Relaxed crystal structures

Bi2FePdO6 (P-1), relaxed in r2SCAN+U+rVV10:
{"group": "P-1", "cell": {"a": 5.354, "b": 5.415, "c": 5.758, "alpha": 107.4, "beta": 106.24, "gamma": 100.97}, "sites": [["Bi", "2i", 0.3437, 0.6406, 0.2148], ["Fe", "1a", 0, 0, 0], ["Pd", "1b", 0, 0, 0.5], ["O", "2i", 0.0846, 0.6807, 0.8762], ["O", "2i", 0.2687, 0.0655, 0.3275], ["O", "2i", 0.2788, 0.2203, 0.8716]]}

Bi2FePdO6 (P21/c), relaxed in r2SCAN+U+rVV10:
{"group": "P2_1/n", "cell": {"a": 5.419, "b": 5.929, "c": 7.654, "beta": 90.57}, "sites": [["Bi", "4e", 0.9868, 0.0608, 0.2567], ["Fe", "2c", 0.5, 0, 0.5], ["Pd", "2b", 0.5, 0, 0], ["O", "4e", 0.1083, 0.4623, 0.2513], ["O", "4e", 0.6898, 0.3302, 0.038], ["O", "4e", 0.1862, 0.2067, 0.9459]]}

Bi2FePdO6 (P21/c), relaxed in r2SCAN+U+rVV10:
{"group": "P2_1/c", "cell": {"a": 15.649, "b": 5.438, "c": 5.759, "beta": 89.54}, "sites": [["Pd", "2c", 0, 0.5, 0], ["Pd", "2d", 0.5, 0.5, 0], ["Fe", "4e", 0.2514, 0.4988, -0.0005], ["Bi", "4e", 0.1253, 0.9913, 0.054], ["Bi", "4e", 0.374, 0.0118, 0.945], ["O", "4e", 0.1321, 0.1121, 0.466], ["O", "4e", 0.3757, 0.8965, 0.5304], ["O", "4e", 0.0222, 0.6693, 0.3114], ["O", "4e", 0.2302, 0.6881, 0.3073], ["O", "4e", 0.2769, 0.3068, 0.6993], ["O", "4e", 0.5247, 0.6842, 0.3058]]}

Bi2FePdO6 (Pc), relaxed in r2SCAN+U+rVV10:
{"group": "Pc", "cell": {"a": 7.354, "b": 10.28, "c": 7.367, "beta": 92.29}, "sites": [["Pd", "2a", 0, 0.7539, 0], ["Pd", "2a", 0.4933, 0.748, -0.0111], ["Fe", "2a", 0.2489, 0.02, 0.2352], ["Fe", "2a", 0.7449, 0.5177, 0.2468], ["Bi", "2a", -0.0075, 0.2777, -0.009], ["Bi", "2a", 0.4775, 0.2124, 0.948], ["Bi", "2a", 0.2953, 0.4942, 0.2327], ["Bi", "2a", 0.7545, 0.036, 0.2506], ["O", "2a", 0.2354, 0.0811, -0.0292], ["O", "2a", 0.2454, 0.6643, -0.0182], ["O", "2a", 0.0325, 0.8793, 0.7878], ["O", "2a", 0.4192, 0.8756, 0.1781], ["O", "2a", 0.4471, 0.8675, 0.7849], ["O", "2a", 0.791, 0.4409, 0.0108], ["O", "2a", 0.7491, 0.8355, 0.0007], ["O", "2a", 0.9556, 0.6411, 0.2198], ["O", "2a", 0.5391, 0.6299, 0.2], ["O", "2a", 0.555, 0.6128, 0.8022], ["O", "2a", 0.291, 0.369, -0.0381], ["O", "2a", 0.8067, 0.1231, -0.0732]]}

Bi2FePdO6 (P-1), relaxed in r2SCAN+U+rVV10:
{"group": "P-1", "cell": {"a": 5.585, "b": 5.876, "c": 8.951, "alpha": 105.13, "beta": 99.6, "gamma": 91.54}, "sites": [["Pd", "1a", 0, 0, 0], ["Pd", "1c", 0, 0.5, 0], ["Fe", "2i", 0.4809, 0.2348, -0.0239], ["Bi", "2i", 0.2144, -0.0609, 0.3645], ["Bi", "2i", 0.6856, 0.3868, 0.3413], ["O", "2i", -0.039, 0.2064, 0.4627], ["O", "2i", 0.4857, 0.2389, 0.4945], ["O", "2i", 0.4802, 0.0799, 0.1597], ["O", "2i", 0.3575, 0.5433, 0.119], ["O", "2i", 0.8518, 0.2906, 0.1061], ["O", "2i", 0.8698, 0.7909, 0.123]]}

Bi2FePdO6 (P-1), relaxed in r2SCAN+U+rVV10:
{"group": "P-1", "cell": {"a": 5.748, "b": 5.412, "c": 9.462, "alpha": 105.46, "beta": 80.47, "gamma": 118.64}, "sites": [["Pd", "1a", 0, 0, 0], ["Pd", "1f", 0.5, 0, 0.5], ["Fe", "2i", 0.6743, 0.459, 0.2494], ["Bi", "2i", 0.3601, 0.7548, 0.1313], ["Bi", "2i", 0.067, 0.24, 0.3663], ["O", "2i", 0.3489, 0.2743, 0.0978], ["O", "2i", 0.7701, 0.1488, 0.1393], ["O", "2i", 0.9138, 0.7243, 0.1291], ["O", "2i", -0.0816, 0.6071, 0.3994], ["O", "2i", 0.4384, 0.6502, 0.339], ["O", "2i", 0.4039, 0.1293, 0.3466]]}

Bi2FePdO6 (P1), relaxed in r2SCAN+U+rVV10:
{"group": "P1", "cell": {"a": 5.814, "b": 5.339, "c": 9.623, "alpha": 105.6, "beta": 78.43, "gamma": 116.23}, "sites": [["Fe", "1a", 0, 0, 0.005], ["Pd", "1a", 0.5142, -0.0021, 0.4966], ["Pd", "1a", 0.6976, 0.4792, 0.2589], ["Fe", "1a", 0.3105, 0.5235, 0.7441], ["Bi", "1a", 0.3211, 0.6734, 0.1137], ["Bi", "1a", 0.597, 0.1962, 0.867], ["Bi", "1a", 0.08, 0.1939, 0.3704], ["Bi", "1a", 0.9114, 0.7389, 0.6401], ["O", "1a", 0.4515, 0.2995, 0.1069], ["O", "1a", 0.9565, 0.3083, 0.1657], ["O", "1a", 0.9512, 0.7954, 0.1578], ["O", "1a", 0.9448, 0.6931, 0.4119], ["O", "1a", 0.4376, 0.6395, 0.3462], ["O", "1a", 0.4475, 0.1458, 0.3464], ["O", "1a", 0.7061, 0.8369, 0.906], ["O", "1a", 0.2319, 0.8276, 0.8857], ["O", "1a", 0.2282, 0.3235, 0.902], ["O", "1a", 0.0554, 0.3659, 0.6186], ["O", "1a", 0.5626, 0.3525, 0.6525], ["O", "1a", 0.5721, 0.8499, 0.6521]]}

Bi2FePdO6 (P-1), relaxed in r2SCAN+U+rVV10:
{"group": "P-1", "cell": {"a": 5.745, "b": 5.41, "c": 19.237, "alpha": 106.19, "beta": 80.09, "gamma": 117.78}, "sites": [["Pd", "1a", 0, 0, 0], ["Pd", "1b", 0, 0, 0.5], ["Pd", "2i", 0.1821, 0.4808, 0.3747], ["Fe", "2i", 0.827, 0.5454, 0.1231], ["Fe", "2i", 0.5036, 0.0118, 0.2478], ["Bi", "2i", 0.8016, 0.674, 0.3068], ["Bi", "2i", 0.1257, 0.2047, 0.1828], ["Bi", "2i", 0.5706, 0.1902, 0.4313], ["Bi", "2i", 0.4285, 0.7508, 0.0654], ["O", "2i", 0.9126, 0.2869, 0.2965], ["O", "2i", 0.4297, 0.3043, 0.3288], ["O", "2i", 0.4326, 0.7849, 0.3202], ["O", "2i", 0.4428, 0.7118, 0.4497], ["O", "2i", 0.9271, 0.6435, 0.4202], ["O", "2i", 0.9423, 0.1559, 0.4228], ["O", "2i", 0.1776, 0.8325, 0.2002], ["O", "2i", 0.7225, 0.8546, 0.1791], ["O", "2i", 0.6603, 0.3398, 0.1981], ["O", "2i", 0.5765, 0.3923, 0.051], ["O", "2i", 0.0651, 0.3606, 0.079], ["O", "2i", 0.0934, 0.8696, 0.0739]]}

Bi2FePdO6 (P1), relaxed in r2SCAN+U+rVV10:
{"group": "P1", "cell": {"a": 5.753, "b": 5.397, "c": 36.93, "alpha": 90, "beta": 86.74, "gamma": 117.42}, "sites": [["Fe", "1a", 0.85, 0.437, 0.0618], ["Fe", "1a", 0.53, 0.7742, 0.1262], ["Fe", "1a", 0.2036, 0.1147, 0.1862], ["Fe", "1a", 0.8753, 0.448, 0.2491], ["Fe", "1a", 0.5632, 0.7913, 0.3101], ["Fe", "1a", 0.2289, 0.1214, 0.3723], ["Fe", "1a", 0.9147, 0.4615, 0.4337], ["Fe", "1a", 0.5929, 0.8074, 0.4957], ["Pd", "1a", 0.0399, 0.0154, -0.0002], ["Pd", "1a", 0.2804, 0.1528, 0.5598], ["Pd", "1a", 0.095, 0.5549, 0.6215], ["Pd", "1a", 0.917, 0.9717, 0.6854], ["Pd", "1a", 0.742, 0.369, 0.7485], ["Pd", "1a", 0.5665, 0.7665, 0.8116], ["Pd", "1a", 0.3905, 0.1835, 0.875], ["Pd", "1a", 0.2084, 0.5874, 0.9379], ["Bi", "1a", 0.4528, 0.6927, 0.0343], ["Bi", "1a", 0.1487, 0.0333, 0.0925], ["Bi", "1a", 0.8154, 0.3728, 0.1525], ["Bi", "1a", 0.4959, 0.7093, 0.2176], ["Bi", "1a", 0.1714, 0.0499, 0.2769], ["Bi", "1a", 0.8507, 0.3857, 0.3411], ["Bi", "1a", 0.5223, 0.7226, 0.4007], ["Bi", "1a", 0.2139, 0.0637, 0.4637], ["Bi", "1a", 0.8998, 0.4142, 0.5255], ["Bi", "1a", 0.6625, 0.8039, 0.5882], ["Bi", "1a", 0.5268, 0.2378, 0.6561], ["Bi", "1a", 0.3079, 0.6288, 0.7141], ["Bi", "1a", 0.1768, 0.1094, 0.7819], ["Bi", "1a", 0.9585, 0.4981, 0.8404], ["Bi", "1a", 0.8232, 0.9286, 0.9078], ["Bi", "1a", 0.5967, 0.3174, 0.9672], ["O", "1a", 0.5941, 0.3542, 0.0283], ["O", "1a", 0.0879, 0.2943, 0.0394], ["O", "1a", 0.1181, 0.8081, 0.0379], ["O", "1a", 0.205, 0.6496, 0.1019], ["O", "1a", 0.7536, 0.6938, 0.091], ["O", "1a", 0.691, 0.1631, 0.1013], ["O", "1a", 0.9397, 0.0056, 0.1514], ["O", "1a", 0.4449, 0.9725, 0.1664], ["O", "1a", 0.467, 0.4721, 0.1594], ["O", "1a", 0.5417, 0.3224, 0.228], ["O", "1a", 0.0992, 0.3765, 0.2126], ["O", "1a", 1.0391, 0.8417, 0.2259], ["O", "1a", 0.3001, 0.6814, 0.2747], ["O", "1a", 0.7996, 0.6442, 0.2906], ["O", "1a", 0.8235, 0.1491, 0.2826], ["O", "1a", 0.8963, 0.9962, 0.3511], ["O", "1a", 0.4553, 0.0512, 0.3362], ["O", "1a", 0.3934, 0.5163, 0.3496], ["O", "1a", 0.6516, 0.3536, 0.3985], ["O", "1a", 0.1531, 0.317, 0.414], ["O", "1a", 0.1748, 0.8202, 0.4057], ["O", "1a", 0.2703, 0.6785, 0.4735], ["O", "1a", 0.8172, 0.7227, 0.4612], ["O", "1a", 0.7569, 0.189, 0.4727], ["O", "1a", 1.0195, 0.0399, 0.5204], ["O", "1a", 0.5307, 0.0172, 0.5382], ["O", "1a", 0.5329, 0.5111, 0.5325], ["O", "1a", 0.5348, 0.3051, 0.5977], ["O", "1a", 1.0228, 0.2703, 0.5825], ["O", "1a", 1.0349, 0.7803, 0.5831], ["O", "1a", 0.6488, 0.8569, 0.6486], ["O", "1a", 0.1609, 0.8419, 0.6604], ["O", "1a", 0.1633, 0.3374, 0.6604], ["O", "1a", 0.1872, 0.1315, 0.7221], ["O", "1a", 0.6642, 0.0804, 0.7111], ["O", "1a", 0.678, 0.5955, 0.7097], ["O", "1a", 0.2959, 0.6056, 0.775], ["O", "1a", 0.8198, 0.6566, 0.7864], ["O", "1a", 0.8061, 0.1427, 0.7873], ["O", "1a", 0.8343, 0.8846, 0.8485], ["O", "1a", 0.322, 0.8954, 0.8365], ["O", "1a", 0.3195, 0.4006, 0.8367], ["O", "1a", 0.9472, 0.4411, 0.9004], ["O", "1a", 0.4633, 0.4718, 0.9135], ["O", "1a", 0.4548, 0.9606, 0.9137], ["O", "1a", 0.4718, 0.6944, 0.9761], ["O", "1a", 0.9641, 0.7214, 0.9617], ["O", "1a", 0.9559, 0.2244, 0.9625]]}

Bi2FePdO6 (Pc), relaxed in r2SCAN+U+rVV10:
{"group": "Pc", "cell": {"a": 10.195, "b": 5.342, "c": 10.431, "beta": 115.28}, "sites": [["Fe", "2a", 0.005, 0.7619, 0.5025], ["Fe", "2a", 0.7446, 0.2561, 0.5283], ["Pd", "2a", 0.4964, 0.7548, 0.5062], ["Pd", "2a", 0.259, 0.2559, 0.4789], ["Bi", "2a", 0.1143, 0.7055, 0.2177], ["Bi", "2a", 0.8667, 0.2189, 0.2321], ["Bi", "2a", 0.3714, 0.2183, 0.2261], ["Bi", "2a", 0.6414, 0.7204, 0.2771], ["O", "2a", 0.1066, 0.2806, 0.2808], ["O", "2a", 0.1567, 1.0174, 0.5569], ["O", "2a", 0.1669, 0.5103, 0.5602], ["O", "2a", 0.4128, 0.7723, 0.1788], ["O", "2a", 0.3496, 0.4991, 0.3944], ["O", "2a", 0.3424, 1.0001, 0.3952], ["O", "2a", 0.9045, 0.7809, 0.3057], ["O", "2a", 0.9014, 0.4979, 0.5636], ["O", "2a", 0.8865, -0.0135, 0.5612], ["O", "2a", 0.619, 0.2861, 0.338], ["O", "2a", 0.6501, 1.0118, 0.6106], ["O", "2a", 0.655, 0.5052, 0.6108]]}

BiPdO3 (C2/c), relaxed in r2SCAN+U+rVV10:
{"group": "C2/c", "cell": {"a": 10.36, "b": 5.284, "c": 9.848, "beta": 108.14}, "sites": [["Bi", "8f", 0.2384, 0.0128, 0.3676], ["Pd", "4a", 0, 0, 0], ["Pd", "4e", 0, 0.4916, 0.25], ["O", "8f", 0.0882, 0.2571, 0.6524], ["O", "8f", 0.0907, 0.2489, 0.1524], ["O", "8f", 0.184, 0.4784, 0.3962]]}

Bi2FePdO6 (Pm), relaxed in r2SCAN+U+rVV10:
{"group": "Pm", "cell": {"a": 5.841, "b": 14.865, "c": 6.371, "beta": 107.86}, "sites": [["Bi", "1a", 0, 0, 0], ["Bi", "1a", 0.4883, 0, 0.5368], ["Bi", "1b", 0.0773, 0.5, 0.1747], ["Bi", "1b", 0.6002, 0.5, 0.6752], ["Bi", "2c", 0.1095, 0.2452, 0.1757], ["Bi", "2c", 0.5923, 0.2516, 0.6618], ["Fe", "2c", 0.0897, 0.3748, 0.6058], ["Fe", "2c", 0.584, 0.3723, 0.1062], ["Pd", "2c", 0.0469, 0.1211, 0.5824], ["Pd", "2c", 0.5505, 0.1225, 0.0848], ["O", "1a", 0.4836, 0, 0.172], ["O", "1a", 0.8988, 0, 0.6169], ["O", "1b", 0.1402, 0.5, 0.527], ["O", "1b", 0.6677, 0.5, 0.046], ["O", "2c", 0.1857, 0.2432, 0.55], ["O", "2c", 0.1953, 0.1219, 0.91], ["O", "2c", 0.39, 0.369, 0.2889], ["O", "2c", 0.4231, 0.3797, 0.7808], ["O", "2c", 0.4374, 0.154, 0.3398], ["O", "2c", 0.6078, 0.2473, 0.0123], ["O", "2c", 0.6556, 0.0995, 0.8175], ["O", "2c", 0.8997, 0.3834, 0.7897], ["O", "2c", 0.9051, 0.1223, 0.2565], ["O", "2c", 0.914, 0.3666, 0.2893]]}
